Relaxed structures: amorphous As30Ge20Te50

A learned potential made each cell by melting and quenching, and DFT then relaxed it at 0 K.

A cell of the glass, with its volume free (As30Ge20Te50), relaxed in r2SCAN+rVV10:
100
Lattice="14.6912 0 0 0 14.6912 0 0 0 14.6912" pbc="T T T"
Te 5.212 14.571 0.141
Te 6.114 4.426 0.166
Ge 11.502 1.685 0.394
As 1.472 0.311 0.548
As 8.275 11.531 0.688
Te 1.595 7.524 0.783
Ge 3.022 9.752 0.894
Te 13.38 3.323 1.41
As 14.088 13.891 1.426
Ge 8.233 7.438 1.499
Te 11.851 6.837 1.69
As 13.38 10.147 1.969
As 6.098 8.541 2.118
As 10.185 8.89 2.09
Ge 4.493 0.32 2.588
As 2.986 3.451 2.617
Ge 0.342 11.833 2.644
Te 10.616 1.006 2.791
As 2.12 1.104 2.803
Te 8.36 5.146 2.767
Te 4.634 6.474 2.771
As 2.692 10.995 3.025
Ge 14.12 7.983 3.138
Te 9.064 11.515 3.196
As 12.99 0.391 3.668
Te 6.121 2.032 3.766
Te 1.081 4.838 3.798
Te 5.148 12.753 3.792
Ge 10.561 6.046 3.888
Te 7.729 13.853 3.976
As 12.251 12.793 4.135
As 4.103 3.329 4.833
Te 1.821 9.224 4.756
Te 11.787 4.02 5.015
Ge 4.052 7.79 4.999
Te 14.657 12.434 5.186
As 10.389 8.103 5.319
Te 5.961 9.547 5.431
Te 12.891 8.688 5.539
Te 0.469 2.885 5.699
As 2.713 1.469 5.792
Te 10.78 13.682 6.195
Te 8.565 3.504 6.562
Te 3.704 6.165 7.037
As 10.005 11.242 7.089
Te 7.818 6.085 7.21
Ge 12.088 5.06 7.406
Ge 10.323 6.822 7.41
Te 2.837 12.017 7.414
As 14.237 6.227 7.727
As 12.96 13.471 7.659
Te 6.34 2.387 7.804
As 6.074 9.38 8.032
Te 6.513 13.34 8.148
As 12.251 11.122 8.203
Te 3.22 1.881 8.331
Te 0.727 0.695 8.644
As 0.132 9.812 8.597
Te 11.841 2.879 8.832
Ge 4.936 11.418 8.814
Ge 4.231 7.981 8.864
Ge 8.731 12.259 8.931
Ge 13.504 7.872 9.445
Ge 1.538 13.021 9.446
Te 10.859 8.339 9.478
Te 0.77 4.791 9.607
Te 9.61 14.599 9.592
As 12.178 14.226 9.944
Ge 6.568 3.423 10.219
Te 2.154 8.891 10.179
As 14.665 11.356 10.569
As 12.194 11.843 10.636
Ge 13.448 3.608 10.766
Te 8.68 4.806 10.813
Te 5.925 7.667 10.911
Te 8.504 10.615 10.943
Te 4.313 4.507 10.962
As 4.394 11.249 11.242
Te 3.3 13.64 11.28
As 14.315 7.006 11.644
Te 6.988 1.331 11.776
As 9.494 2.577 11.983
Te 14.098 1.433 12.114
Te 6.678 12.237 12.19
As 3.375 2.463 12.311
Te 12.328 5.398 12.288
Te 12.857 8.911 12.866
Te 4.219 7.456 13.168
As 11.301 14.542 13.205
Te 8.644 7.782 13.616
Te 13.066 12.779 13.691
Ge 5.411 2.283 13.753
Te 2.076 4.197 13.796
Te 1.744 11.186 13.83
Te 8.997 13.857 14.335
Ge 0.344 2.356 14.379
Te 9.648 3.463 14.377
As 10.014 9.892 14.51
As 5.269 9.394 14.646
Ge 14.629 9.472 14.667

A cell of the glass, with its volume free (As30Ge20Te50), relaxed in r2SCAN+rVV10:
100
Lattice="14.6995 0 0 0 14.6995 0 0 0 14.6995" pbc="T T T"
Te 3.4 2.441 0.313
Te 6.868 5.039 0.443
Te 2.664 6.093 0.618
As 14.445 7.722 0.561
As 5.358 10.934 0.763
Te 8.629 0.757 0.928
Ge 2.795 -0.001 0.973
As 10.991 1.97 0.956
Ge 5.092 6.757 1.338
Te 8.528 8.652 1.749
Ge 11.087 8.553 1.852
Te 2.975 10.114 1.875
As 14.37 11.742 1.933
Ge 2.131 3.956 2.017
Te 14.133 3.788 2.069
As 11.402 6.125 2.136
As 11.846 11.928 2.145
Te 4.723 13.728 2.464
As 13.782 6.399 2.637
Te 0.898 0.508 2.681
Ge 6.603 2.257 2.761
Te 8.261 4.519 2.904
As 14.113 9.562 3.142
Ge 9.179 14.284 3.276
Ge 2.964 12.064 3.578
Te 11.791 14.148 3.576
Te 5.478 7.756 3.688
As 11.745 9.986 3.758
As 0.593 12.922 3.927
Te 8.073 12.043 3.97
As 2.379 4.181 4.453
Te 11.144 2.88 4.554
Ge 6.537 5.614 4.646
Te 2.047 6.681 4.555
Ge 13.581 4.127 4.914
Te 7.947 1.196 4.962
Te 4.969 3.498 4.955
Te 0.484 9.884 5.494
Te 10.147 6.694 5.667
Ge 6.587 13.532 5.783
Ge 13.58 7.693 5.866
Te 13.715 1.697 6.033
Te 3.959 11.491 5.969
As 3.314 0.608 6.098
Te 7.91 9.864 6.441
Ge 10.307 4.292 6.607
As 7.524 6.308 6.813
Ge 10.375 14.622 6.76
Te 11.778 12.237 6.987
As 2.251 13.208 7.027
Te 1.527 2.161 7.282
As 7.946 3.93 7.347
Te 0.731 6.189 7.298
Te 11.896 8.42 7.816
Ge 9.552 11.388 7.847
Te 4.821 5.607 7.869
Te 4.894 0.871 8.193
Te 8.204 13.608 8.152
As 11.937 3.737 8.39
Te 2.312 8.739 8.804
As 6.998 9.274 8.867
Te 10.563 1.579 8.985
As 3.27 13.759 9.255
Te 13.424 10.152 9.43
Te 5.627 11.491 9.351
Ge 1.377 0.657 9.552
Ge 8.332 4.391 9.742
As 4.435 7.324 9.779
Te 14.343 5.797 9.95
Te 13.863 14.092 9.928
Te 9.32 9.877 10.03
As 3.609 3.741 10.107
Te 10.743 5.236 10.188
Ge 0.196 8.258 10.412
As 2.387 10.732 10.771
Te 7.443 2.218 10.875
Te 7.437 6.427 11.152
As 12.885 1.442 11.301
As 3.223 5.848 11.405
Te 1.779 2.319 11.471
As 4.68 10.378 11.529
Te 10.812 12.669 11.525
As 8.124 12.241 11.697
As 5.203 3.041 11.913
As 10.828 0.456 12.331
As 5.451 5.418 12.559
Te 1.227 9.238 12.609
Te 6.299 14.111 12.712
Te 11.088 7.78 12.934
Ge 4.679 12.172 13.33
Te 10.387 3.503 13.567
Te 14.222 5.716 13.594
Te 2.281 13.221 13.561
Te 14.144 1.215 13.669
Ge 8.252 8.564 13.743
Te 8.287 11.23 14.137
Te 5.26 8.572 14.167
Ge 11.696 5.632 14.386
As 11.974 0.006 14.491
As 12.464 9.206 14.612

A cell of the glass, with its volume free (As30Ge20Te50), relaxed in r2SCAN+rVV10:
100
Lattice="14.7041 0 0 0 14.7041 0 0 0 14.7041" pbc="T T T"
Ge 9.978 3.063 0.006
As 7.657 7.666 0.292
Te 9.995 0.471 0.535
Te 4.926 6.668 0.462
As 12.938 6.407 0.564
Ge 13.145 9.915 0.821
Te 6.523 12.133 1.203
Te 4.309 3.024 1.435
Ge 7.935 5.417 1.352
As 6.364 1.48 1.527
Te 2.064 5.9 1.611
As 2.838 13.783 1.596
Ge 2.242 1.458 1.774
Te 12.437 0.718 1.907
Te 10.35 4.572 2.171
As 14.305 5.1 2.229
As 5.104 8.702 2.153
As 7.562 9.14 2.28
Te 14.448 11.568 2.288
Ge 5.206 14.134 2.278
Te 11.924 8.1 2.403
As 1.542 9.667 2.595
Te 6.53 4.848 3.498
Te 10.985 11.983 3.615
Ge 13.877 6.891 3.85
Te 3.157 11.374 3.851
Te 1.299 2.284 4.021
Ge 2.588 6.743 4.047
Te 9.231 1.415 4.275
As 4.888 7.565 4.338
Te 8.832 8.045 4.42
Te 8.35 11.852 4.405
As 0.919 8.457 4.684
Te 0.023 14.052 4.85
Te 12.865 3.271 4.948
Te 5.268 14.234 4.925
Ge 8.79 5.238 4.958
Ge 3.666 3.062 5.23
Ge 7.86 14.228 5.406
Te 4.015 9.682 5.807
Te 12.512 5.914 5.907
As 14.16 11.669 5.938
Ge 11.002 1.875 6.149
Te 2.243 5.224 6.085
As 11.707 11.767 6.125
Te 11.632 9.072 6.24
As 7.065 8.474 6.398
As 14.472 0.334 7.298
As 9.569 3.377 7.405
As 11.952 14.693 7.446
Te 3.292 1.624 7.545
Te 7.885 6.19 7.555
Te 8.283 10.421 7.741
Te 8.377 14.173 7.96
Te 2.373 12.073 8.121
As 7.632 1.963 8.204
As 14.499 12.666 8.206
Te 5.369 4.981 8.41
Te 14.569 4.022 8.538
Te 0.179 8.364 8.67
Ge 12.346 9.245 8.726
Te 3.791 7.866 9.068
Te 11.154 3.721 9.435
Te 2.517 3.448 9.532
Ge 11.8 1.188 9.621
Te 10.898 7.315 9.671
Ge 2.206 9.938 9.681
Te 11.547 11.565 9.799
As 7.931 9.36 10.099
Ge 14.569 6.027 10.237
As 5.777 10.577 10.518
Te 4.906 14.228 10.53
As 8.39 2.29 10.561
Te 14.197 1.147 10.708
Ge 5.719 5.423 11.026
Te 9.894 0.179 11.135
As 9.505 10.872 11.313
As 12.529 6.488 11.529
Ge 6.272 1.481 11.611
As 4.12 7.289 11.644
As 6.49 12.567 11.818
Te 2.027 11.14 11.974
As 13.311 8.759 12.105
Te 4.564 3.373 12.165
Te 1.377 5.455 12.164
Te 8.095 5.768 12.157
As 5.626 9.121 12.481
Te 13.368 14.012 12.617
Ge 10.988 9.483 12.732
Te 12.093 3.391 13.222
As 3.699 10.042 13.713
Te 3.271 14.14 13.743
Ge 4.979 12.162 13.772
Te 7.125 0.411 13.878
As 7.688 3.926 14.017
Te 10.228 7.456 14.141
As 14.441 8.227 14.238
Ge 13.389 1.349 14.294
Te 1.06 2.424 14.344
Te 11.394 11.445 14.415

A cell of the glass, with its volume free (As30Ge20Te50), relaxed in r2SCAN+rVV10:
100
Lattice="14.6955 0 0 0 14.6955 0 0 0 14.6955" pbc="T T T"
As 4.846 7.533 0.223
As 11.876 14.513 0.229
Te 9.382 3 0.737
As 3.525 13.814 0.731
Ge 14.459 14.247 0.705
Ge 9.446 0.391 0.979
As 2.727 6.427 0.972
As 7.415 11.782 0.998
As 10.21 11.615 1.202
Ge 4.92 11.862 1.191
Ge 1.763 9.782 1.289
Te 10.541 9.04 1.404
Te 14.575 4.846 1.509
As 6.164 5.097 2.045
As 1.164 12.109 2.068
As 3.728 4.516 2.217
Te 5.171 0.468 2.282
As 12.128 1.862 2.508
Te 6.089 7.732 2.532
Te 14.319 7.355 2.861
As 2.204 7.913 2.908
As 1.613 1.864 2.966
Te 13.807 10.83 3.151
As 11.156 12.819 3.222
Ge 9.281 3.462 3.311
Ge 12.889 4.069 3.291
As 9.176 14.431 3.342
Te 10.797 5.611 3.424
Te 14.16 0.396 3.488
Te 4.398 11.09 3.662
Ge 3.21 0.224 3.982
Te 6.911 3.993 4.299
As 2.328 12.533 4.286
As 10.508 1.578 4.377
As 7.851 10.657 4.451
Te 3.124 5.246 4.747
Ge 10.189 11.342 4.978
Ge 1.509 3.2 5.052
Te 8.428 8.253 5.44
Te 11.63 9.232 5.567
Te 13.779 3.926 5.725
Ge 13.826 10.685 5.757
As 4.204 0.992 6.128
Ge 6.559 11.786 6.385
As 11.941 14.119 6.541
Te 4.8 8.293 6.596
Te 1.113 9.313 6.708
As 1.911 1.613 6.894
Te 8.289 13.805 6.857
Te 4.218 13.171 7.031
Te 9.968 5.86 7.104
As 10.412 12.304 7.238
Te 14.177 12.878 7.156
Te 5.456 4.699 7.884
Te 1.553 5.968 7.94
As 8.477 9.283 7.874
As 6.114 10.008 8.167
Te 9.743 2.51 8.305
Te 12.296 6.757 8.531
As 4.14 6.808 8.638
Ge 11.562 0.65 8.678
Te 2.086 3.373 8.914
As 8.334 7.022 8.962
Ge 1.463 10.873 8.962
As 6.625 14.571 9.051
Te 13.487 2.166 9.443
Te 0.562 0.11 10.006
Ge 8.631 0.927 10.088
Ge 0.129 7.066 10.13
Te 13.638 10.795 10.147
Te 4.562 1.325 10.2
Ge 5.447 3.784 10.327
Ge 10.407 7.314 10.313
Te 10.511 13.862 10.587
Te 6.971 12.523 10.651
Te 2.242 8.814 10.785
As 7.762 4.327 10.944
Te 6.634 8.013 11.255
Te 4.289 12.42 11.456
Te 10.644 9.59 11.57
Ge 13.743 13.305 11.639
Te 3.614 4.821 11.908
As 10.619 5.448 11.912
Te 0.257 5.187 12.029
Te 8.179 2.167 12.336
Ge 0.423 10.088 12.259
As 7.002 5.895 12.746
Te 12.54 1.401 12.942
Te 1.363 12.465 12.864
Te 4.243 0.171 12.985
Te 12.723 6.466 13.058
Te 7.175 10.068 13.554
Ge 9.424 8.706 13.718
As 9.247 6.229 13.79
Te 11.973 12.077 13.952
Te 4.278 3.227 14.063
Te 0.209 2.077 14.337
Te 3.815 9.893 14.297
Te 7.54 14.022 14.282
Te 14.482 8.836 14.488

A cell of the glass, with its volume free (As30Ge20Te50), relaxed in r2SCAN+rVV10:
100
Lattice="14.7617 0 0 0 14.7617 0 0 0 14.7617" pbc="T T T"
Te 1.134 5.835 0.513
As 7.727 10.067 0.472
Ge 10.963 12.571 0.5
Te 2.989 11.905 0.586
Te 0.123 1.777 0.828
Te 8.46 14.135 1.091
As 9.263 3.35 1.231
Ge 9.623 5.797 1.205
Te 4.51 0.414 1.305
Te 12.188 6.231 1.264
As 6.711 12.179 1.487
As 0.196 13.151 1.848
Te 4.733 7.256 1.87
Te 6.892 3.211 2.401
Te 10.593 10.645 2.437
As 3.331 2.535 2.45
As 2.203 7.112 2.558
Te 12.686 14.296 2.675
Te 8.465 7.386 2.915
Te 0.087 10.775 2.952
As 1.205 1.561 3.231
Te 10.657 2.926 3.423
As 1.951 13.949 3.4
Te 7.7 11.466 3.847
Te 14.528 4.449 3.852
Ge 11.549 12.459 4.113
Te 2.403 5.088 4.287
Te 4.568 1.483 4.479
Ge 8.356 3.662 4.491
Te 13.824 8.153 4.682
As 8.168 6.045 5.147
As 4.846 8.931 5.15
Te 9.609 13.868 5.207
As 5.687 5.821 5.265
Te 3.769 11.405 5.386
As 0.162 11.15 5.573
Te 6.054 12.902 5.724
Te 0.891 13.703 5.801
Ge 13.801 5.807 5.914
As 11.723 9.232 5.86
Ge 5.199 3.461 6.158
Te 11.299 5.26 6.196
As 12.561 11.56 6.168
Te 2.614 8.16 6.304
Te 11.483 0.818 6.411
Te 7.611 2.473 6.665
Te 8.493 9.67 7.035
Ge 6.098 8.693 7.278
Te 1.522 3.25 7.657
As 6.227 6.241 7.652
Ge 2.91 10.333 7.779
As 0.45 5.647 8.041
As 12.612 8.737 8.153
Te 4.439 14.463 8.325
As 3.999 3.522 8.537
Ge 11.548 6.521 8.459
Te 12.405 14.221 8.601
Te 0.853 11.355 8.833
As 4.081 6.03 8.895
Te 8.409 13.468 8.933
Te 5.033 9.988 9.247
Te 13.272 4.913 9.644
Te 9.18 6.556 9.555
As 8.865 9.131 9.587
As 11.184 10.045 9.688
Te 10.008 2.688 9.754
Ge 10.318 0.114 9.996
Ge 6.33 14.484 10.131
As 0.783 0.79 10.403
As 3.247 0.463 10.643
As 6.475 2.183 10.577
As 4.057 2.729 11.085
Te 5.556 5.995 11.093
Te 1.543 7.524 11.283
Te 3.189 11.84 11.307
Te 12.232 8.527 11.57
Te 0.704 3.052 11.7
Ge 13.894 11.038 11.736
Te 5.889 12.837 12.181
Ge 9.938 3.165 12.298
As 10.717 5.521 12.333
Ge 1.416 9.927 12.336
Te 14.723 13.968 12.486
Te 10.88 14.235 12.46
Ge 3.484 6.431 12.685
Te 7.447 2.232 13.04
Ge 8.21 14.215 13.179
Te 6.073 9.449 13.254
Ge 2.445 13.441 13.276
Te 9.333 11.069 13.421
As 3.864 0.763 13.492
Te 8.781 6.69 13.651
Te 11.882 2.252 13.803
As 12.6 4.871 13.849
Ge 2.048 2.463 13.861
Ge 11.311 9.17 14.134
Ge 4.044 8.252 14.316
As 3.238 4.607 14.43
Te 13.313 11.063 14.367
As 1.987 9.568 14.71

A cell of the glass, with its volume free (As30Ge20Te50), relaxed in r2SCAN+rVV10:
100
Lattice="14.5726 0 0 0 14.5726 0 0 0 14.5726" pbc="T T T"
Te 5.198 13.625 0.231
Te 5.295 9.429 0.283
Te 0.058 7.527 0.52
Te 1.73 1.554 0.591
As 3.815 5.783 0.871
As 1.52 11.381 1.092
As 12.341 0.84 1.442
Te 10.915 5.187 1.678
Te 9.852 1.439 1.916
Te 13.663 10.813 2.008
Ge 1.954 6.791 2.18
Ge 11.288 7.887 2.171
Ge 7.833 5.962 2.287
Te 9.824 11.013 2.282
Te 2.372 13.614 2.331
As 13.65 2.742 2.493
Te 5.398 7.074 2.922
As 3.4 3.577 3.024
Ge 12.32 12.932 3.196
As 7.162 14.294 3.337
Te 2.389 8.909 3.648
Te 5.58 10.701 3.639
Ge 7.892 11.957 3.568
Ge 0.109 13.889 3.625
As 1.405 4.879 3.709
Te 7.489 3.849 3.886
Te 9.061 7.94 3.871
Te 11.806 3.886 3.973
Te 13.269 7.309 3.994
As 9.497 0.094 4.098
Ge 5.111 4.817 4.283
As 0.039 1.619 4.481
Ge 14.476 9.725 4.481
Te 3.251 1.489 4.559
As 4.261 12.48 5.106
As 9.839 6.068 5.585
Ge 6.31 13.756 5.594
Te 12.346 0.86 5.728
As 12.536 12.791 5.858
Ge 2.02 5.582 6.049
Te 0.644 12.716 6
Ge 11.881 7.327 6.213
Ge 8.959 1.231 6.32
Te 8.145 11.892 6.32
Te 4.488 5.119 6.794
Te 6.412 1.399 6.909
Te 1.199 7.961 6.9
Te 11.373 9.772 6.882
Te 5.623 9.17 6.982
As 3.753 11.005 7.043
Te 0.634 3.55 7.156
Ge 2.956 2.035 7.393
Te 10.194 3.172 7.579
As 8.671 6.899 7.603
Te 9.701 13.737 7.839
Ge 1.26 0.078 7.925
As 12.675 5.848 8.043
Te 7.852 4.488 8.321
Te 13.367 0.551 8.882
Te 4.478 12.738 8.855
As 14.309 7.486 9.061
Ge 10.635 6.805 9.18
As 0.784 11.143 9.248
Te 4.575 8.239 9.361
Ge 0.856 3.78 9.824
As 2.063 13.166 9.765
Te 11.177 9.278 9.873
Te 8.252 11.533 10.247
Te 1.717 6.149 10.299
Te 2.579 2.006 10.459
Te 9.936 0.883 10.685
As 13.393 11.927 10.678
Te 12.987 3.735 10.761
As 6.811 8.161 10.754
Te 5.963 0.775 10.995
Te 9.593 5.389 11.122
Te 4.943 4.609 11.158
Te 1.733 9.748 11.289
As 14.058 14.258 11.292
Ge 8.064 13.805 11.527
As 7.036 3.058 11.819
As 13.419 5.993 12.1
As 6.779 10.261 12.083
Ge 11.865 0.156 12.322
As 6.04 6.567 12.555
As 14.323 10.783 12.703
Te 3.298 13.019 12.78
Te 11.03 8.888 12.901
As 11.098 6.256 13.077
Ge 3.882 1.108 13.48
As 3.999 7.548 13.619
Te 1.95 4.193 13.696
Te 11.135 12.692 13.736
Te 12.193 2.307 13.794
As 0.771 12.791 13.789
Te 8.164 9.063 14.016
Te 8.296 13.223 14.057
Ge 8.041 5.592 14.231
As 14.114 5.05 14.326
Te 6.898 3.132 14.445
